Relaxed structures from a DFT study of Os vacancy in Os2Al3 (I4/mmm)

They can include metastable forms and reference structures, such as a clean host or a free molecule. Learned potentials proposed many of the starting structures, and made any amorphous part.

A periodic cell (Al75Os49), relaxed in r2SCAN:
124
Lattice="7.7646 -7.7646 7.086 7.7646 7.7646 7.086 -7.7646 7.7646 7.086" pbc="T T T"
Os 1.534 -1.535 1.529
Os -1.552 1.551 1.465
Os 1.541 1.556 1.524
Al -0.033 0.032 2.792
Al 4.659 -4.66 4.288
Al 1.534 -1.536 4.304
Al 4.659 -1.548 4.302
Al 1.547 1.561 4.308
Al 4.658 1.557 4.311
Al 1.547 4.649 4.308
Al 4.658 4.653 4.311
Al -1.618 1.617 4.382
Al -4.594 4.593 4.382
Al -1.618 4.593 4.382
Os 3.101 -3.102 5.545
Os -0.018 0.016 5.564
Os 3.104 0.004 5.562
Os -0.006 3.105 5.599
Os 3.106 3.105 5.575
Al 4.658 -4.659 7.024
Al 1.544 -1.546 7.074
Al 4.659 -1.542 7.069
Al -1.518 1.518 7.119
Al 1.558 1.527 7.094
Al 4.658 1.538 7.088
Al 7.759 1.527 7.094
Al -4.694 4.692 7.12
Al -1.518 4.693 7.12
Al 1.558 4.684 7.094
Al 4.658 4.672 7.088
Al 7.759 4.684 7.094
Al -4.685 7.769 7.094
Al -1.527 7.769 7.094
Os 3.104 -3.105 8.551
Os 6.213 -3.105 8.552
Os 9.306 -3.111 8.61
Os 0.018 -0.019 8.615
Os 3.11 -0.013 8.609
Os 6.207 -0.013 8.61
Os 9.299 -0.019 8.615
Os -3.106 3.105 8.615
Os -0.009 3.105 8.587
Os 3.106 3.105 8.592
Os 6.211 3.105 8.592
Os 9.326 3.105 8.587
Os -3.106 6.202 8.587
Os 0.018 6.229 8.615
Os 3.11 6.223 8.61
Os 6.207 6.223 8.61
Os -3.106 9.317 8.592
Os 0.012 9.321 8.61
Os 3.104 9.316 8.551
Al 4.658 -4.659 9.7
Al 7.73 -4.66 9.861
Al 1.585 -1.586 9.878
Al 4.658 -1.588 9.861
Al 7.732 -1.586 9.878
Al -1.533 1.532 9.868
Al 1.557 1.552 9.861
Al 4.658 1.552 9.855
Al 7.76 1.552 9.861
Al -4.679 4.678 9.869
Al -1.533 4.678 9.868
Al 1.557 4.658 9.861
Al 4.658 4.658 9.855
Al 7.76 4.658 9.861
Al -4.659 7.768 9.861
Al -1.553 7.768 9.861
Al 1.585 7.796 9.878
Al 4.658 7.798 9.861
Al 0.018 -0.019 11.39
Al 3.115 -0.006 11.394
Al 6.202 -0.006 11.394
Al 9.299 -0.019 11.39
Al 12.423 -0.007 11.388
Al 0.006 3.105 11.388
Al 3.111 3.105 11.397
Al 6.206 3.105 11.397
Al 9.311 3.105 11.388
Al 0.018 6.229 11.39
Al 3.115 6.216 11.394
Al 6.202 6.216 11.394
Al 0.005 9.326 11.394
Al 0.005 12.414 11.394
Al 3.171 9.382 11.468
Os 10.868 -1.559 12.649
Os -1.549 1.548 12.631
Os 10.866 1.548 12.631
Os 1.558 1.551 12.649
Os 7.759 1.551 12.649
Os -1.549 4.662 12.631
Os 1.558 4.66 12.649
Os 7.759 4.66 12.648
Os -1.551 7.769 12.648
Os 1.57 -1.571 12.65
Os 4.659 -1.56 12.685
Os 7.747 -1.571 12.65
Os 4.658 1.552 12.662
Os 4.658 4.658 12.662
Os 1.57 7.781 12.65
Os 4.659 7.77 12.685
Os -1.553 10.87 12.661
Os 1.559 10.87 12.685
Al 0.008 -0.009 14.16
Al 9.309 -0.009 14.16
Al 12.423 -0.012 14.155
Al 0.011 3.105 14.155
Al 3.092 3.105 14.174
Al 6.225 3.105 14.174
Al 9.305 3.105 14.155
Al 0.008 6.219 14.16
Al 3.08 6.205 14.18
Al 6.237 6.205 14.18
Al 3.071 9.282 14.206
Os 4.658 4.657 15.678
Os 7.776 4.654 15.696
Os 4.658 7.772 15.673
Al 3.105 3.105 16.941
Al 6.212 3.105 16.941
Al 9.352 3.105 16.947
Al 3.106 6.207 16.947
Al 6.211 6.207 16.947
Al 3.086 9.297 16.955
Os 6.213 6.206 19.735

A periodic cell (Al75Os49), relaxed in r2SCAN:
124
Lattice="7.7646 -7.7646 7.086 7.7646 7.7646 7.086 -7.7646 7.7646 7.086" pbc="T T T"
Os 1.534 1.545 1.435
Os 1.507 -1.497 1.569
Al -0.082 0.117 2.784
Al 3.038 0.074 2.825
Al 4.628 -1.512 4.297
Al 4.654 1.577 4.33
Os -1.515 1.844 4.349
Al 4.649 4.63 4.312
Al -1.391 4.458 4.424
Al 1.518 4.614 4.37
Al 1.332 1.712 4.451
Os 3.089 -3.09 5.548
Os 3.041 0.039 5.554
Os 3.077 3.099 5.607
Os -3.071 6.055 5.563
Al 1.564 -1.564 7.089
Al 4.635 -1.529 7.053
Al 1.603 1.499 7.148
Al 4.66 1.525 7.101
Al 7.775 1.535 7.097
Al 1.613 4.725 7.124
Al 4.653 4.684 7.097
Al -4.654 7.749 7.084
Al -1.562 7.763 7.108
Al 1.565 7.752 7.088
Al -1.492 1.547 7.157
Al -4.79 4.809 7.169
Al -1.495 4.791 7.214
Os 6.211 -6.208 8.393
Os 6.221 -3.108 8.451
Os -3.119 3.127 8.451
Os 3.132 -3.113 8.62
Os 9.295 -3.123 8.599
Os 0.005 -0.001 8.587
Os 3.141 -0.035 8.628
Os 6.215 -0.027 8.611
Os 9.289 -0.033 8.641
Os 0.03 3.128 8.616
Os 3.097 3.103 8.605
Os 6.214 3.103 8.593
Os 9.321 3.104 8.596
Os -3.131 6.245 8.631
Os 0.018 6.227 8.639
Os 6.215 6.225 8.616
Os 3.15 6.254 8.639
Os -3.126 9.323 8.615
Os 0.011 9.32 8.603
Os 3.13 9.297 8.58
Al 4.745 -4.691 9.738
Al 7.702 -4.708 9.691
Al 10.812 -4.689 9.877
Al 4.747 -1.638 9.875
Al 7.731 -1.613 9.874
Al 1.585 1.515 9.882
Al 4.675 1.545 9.866
Al 7.749 1.55 9.87
Al 4.661 4.646 9.86
Al 7.762 4.645 9.863
Al -1.582 4.673 9.881
Al 1.604 4.699 9.888
Al -1.555 7.793 9.881
Al 1.558 7.773 9.872
Al 4.791 7.874 9.874
Al 3.042 -3.041 11.318
Al 3.156 -0.045 11.388
Al 6.212 -0.025 11.42
Al 9.296 -0.015 11.388
Al 12.424 -0.011 11.373
Al 0.016 3.108 11.353
Al 3.118 3.095 11.39
Al 6.211 3.098 11.414
Al 9.31 3.098 11.392
Al 12.397 3.11 11.391
Al -0.002 6.221 11.379
Al 3.162 6.249 11.393
Al 6.211 6.165 11.391
Al 9.265 6.242 11.393
Al 0.02 9.337 11.414
Al 3.145 9.26 11.355
Al 0.025 12.396 11.396
Os 10.867 -1.559 12.644
Os 1.553 -1.548 12.642
Os 1.57 1.536 12.611
Os 10.86 1.546 12.633
Os -1.559 1.567 12.597
Os -1.563 4.667 12.594
Os 1.569 4.668 12.622
Os 1.569 7.761 12.648
Os 7.761 -1.589 12.683
Os 4.662 1.528 12.669
Os 7.761 1.546 12.669
Os 4.654 4.65 12.67
Os 7.766 4.65 12.67
Os -1.554 7.779 12.654
Os 4.728 7.788 12.687
Os 7.668 7.771 12.687
Os -1.526 10.873 12.683
Os 1.691 10.858 12.651
Al 4.533 10.926 12.861
Al 12.419 -0.03 14.131
Al 0.041 3.117 14.077
Al 12.377 3.118 14.106
Al 0.018 6.223 14.145
Al 3.094 3.108 14.168
Al 6.207 3.1 14.188
Al 9.335 3.105 14.17
Al 3.088 6.193 14.181
Al 6.204 6.16 14.2
Al 3.004 9.181 14.239
Al 0.014 12.441 14.18
Os 4.642 4.641 15.71
Os 7.776 4.648 15.698
Os 4.646 7.744 15.669
Al 9.352 3.08 16.934
Al 9.296 6.23 16.934
Al 3.107 9.307 16.944
Al 6.184 9.32 16.934
Al 6.217 3.096 16.952
Al 3.087 6.181 16.971
Al 6.209 6.196 16.955
Al 3.082 12.443 16.959
Al 7.745 7.771 18.457
Os 6.218 6.192 19.724
Al 7.763 7.739 21.216

A periodic cell (Al75Os49), relaxed in r2SCAN:
124
Lattice="7.7646 -7.7646 7.086 7.7646 7.7646 7.086 -7.7646 7.7646 7.086" pbc="T T T"
Os 1.503 1.565 1.519
Al 3.064 0.041 2.805
Al 4.647 -1.535 4.289
Al 1.447 1.565 4.288
Al 4.64 1.579 4.333
Al 4.645 4.632 4.314
Os -1.558 1.708 4.37
Os 3.054 0.015 5.552
Os 2.993 3.1 5.567
Al -3.03 3.363 5.645
Al -0.076 3.361 5.643
Os -3.092 6.096 5.599
Os -0.014 6.096 5.598
Al 4.597 -1.5 7.049
Al 1.584 -1.58 7.102
Al 1.623 1.467 7.136
Al 4.648 1.524 7.099
Al 7.775 1.524 7.099
Al 4.647 4.67 7.09
Al -4.665 7.748 7.085
Al 1.56 7.748 7.084
Al -1.553 7.775 7.117
Al -4.785 4.79 7.155
Al 1.678 4.789 7.154
Al -1.552 4.882 7.253
Os 6.212 -3.093 8.315
Os 6.211 -6.202 8.419
Os -3.127 3.139 8.462
Os 0.021 3.138 8.462
Os 3.158 -3.113 8.637
Os 9.265 -3.113 8.637
Os 6.212 -0.053 8.61
Os 3.143 -0.033 8.646
Os 9.28 -0.033 8.646
Os 3.112 3.097 8.597
Os 6.212 3.089 8.59
Os 9.311 3.097 8.597
Os 6.212 6.206 8.597
Os 3.153 6.252 8.648
Os 9.27 6.253 8.649
Os -3.125 9.321 8.612
Os 0.02 9.321 8.612
Os 3.156 9.33 8.604
Os -3.138 6.251 8.657
Os 0.033 6.251 8.657
Al 4.834 -4.613 9.792
Al 7.589 -4.615 9.793
Al -1.553 1.58 9.827
Al 4.763 7.835 9.85
Al 4.784 -1.673 9.915
Al 7.64 -1.673 9.915
Al 1.561 1.539 9.857
Al 4.685 1.534 9.875
Al 7.738 1.534 9.875
Al 4.668 4.634 9.858
Al 7.756 4.634 9.859
Al -1.553 4.657 9.879
Al 1.581 4.664 9.872
Al -1.553 7.803 9.896
Al 1.596 7.806 9.891
Al 7.659 7.836 9.851
Al 3.036 -3.021 11.338
Al 9.387 -3.022 11.338
Al 3.151 -0.043 11.385
Al 9.273 -0.043 11.385
Al 12.442 0.01 11.369
Al 0.02 3.106 11.379
Al 3.118 3.09 11.39
Al 6.212 3.089 11.421
Al 9.306 3.09 11.391
Al 12.404 3.106 11.379
Al 0.012 6.23 11.375
Al 3.147 6.218 11.384
Al 6.212 6.153 11.396
Al 9.276 6.22 11.384
Al 0.02 9.343 11.419
Al 3.213 9.332 11.374
Al 0.014 12.397 11.4
Al 6.212 -0.047 11.455
Os 10.887 -1.542 12.647
Os 1.57 1.538 12.626
Os 10.854 1.538 12.626
Os -1.553 1.57 12.602
Os -1.553 4.662 12.597
Os 1.566 4.662 12.632
Os 10.857 4.663 12.632
Os 1.607 7.78 12.637
Os 4.658 1.534 12.675
Os 7.765 1.534 12.675
Os 4.653 4.642 12.676
Os 7.77 4.642 12.676
Os 4.716 7.736 12.691
Os 7.707 7.738 12.69
Os -1.552 7.784 12.651
Os -1.553 10.872 12.688
Os 1.666 10.865 12.654
Al 12.423 -0.009 14.139
Al 0.066 3.079 14.105
Al 12.358 3.08 14.105
Al 0.063 6.265 14.135
Al 3.075 3.1 14.181
Al 6.212 3.09 14.189
Al 9.348 3.1 14.18
Al 3.074 6.183 14.189
Al 6.212 6.151 14.201
Al 3.036 9.232 14.222
Al 6.211 9.265 14.24
Al 0.012 12.435 14.176
Os 4.646 4.64 15.701
Os 7.778 4.64 15.701
Os 4.651 7.754 15.663
Os 7.772 7.754 15.663
Al 3.127 6.225 16.937
Al 9.296 6.226 16.937
Al 3.098 9.304 16.944
Al 3.066 3.086 16.95
Al 6.212 3.092 16.955
Al 9.358 3.086 16.95
Al 6.212 6.196 16.954
Al 3.078 12.429 16.959
Al 7.745 7.775 18.455
Os 6.212 6.197 19.726
Os 9.3 6.223 19.733
Al 7.765 7.756 21.225
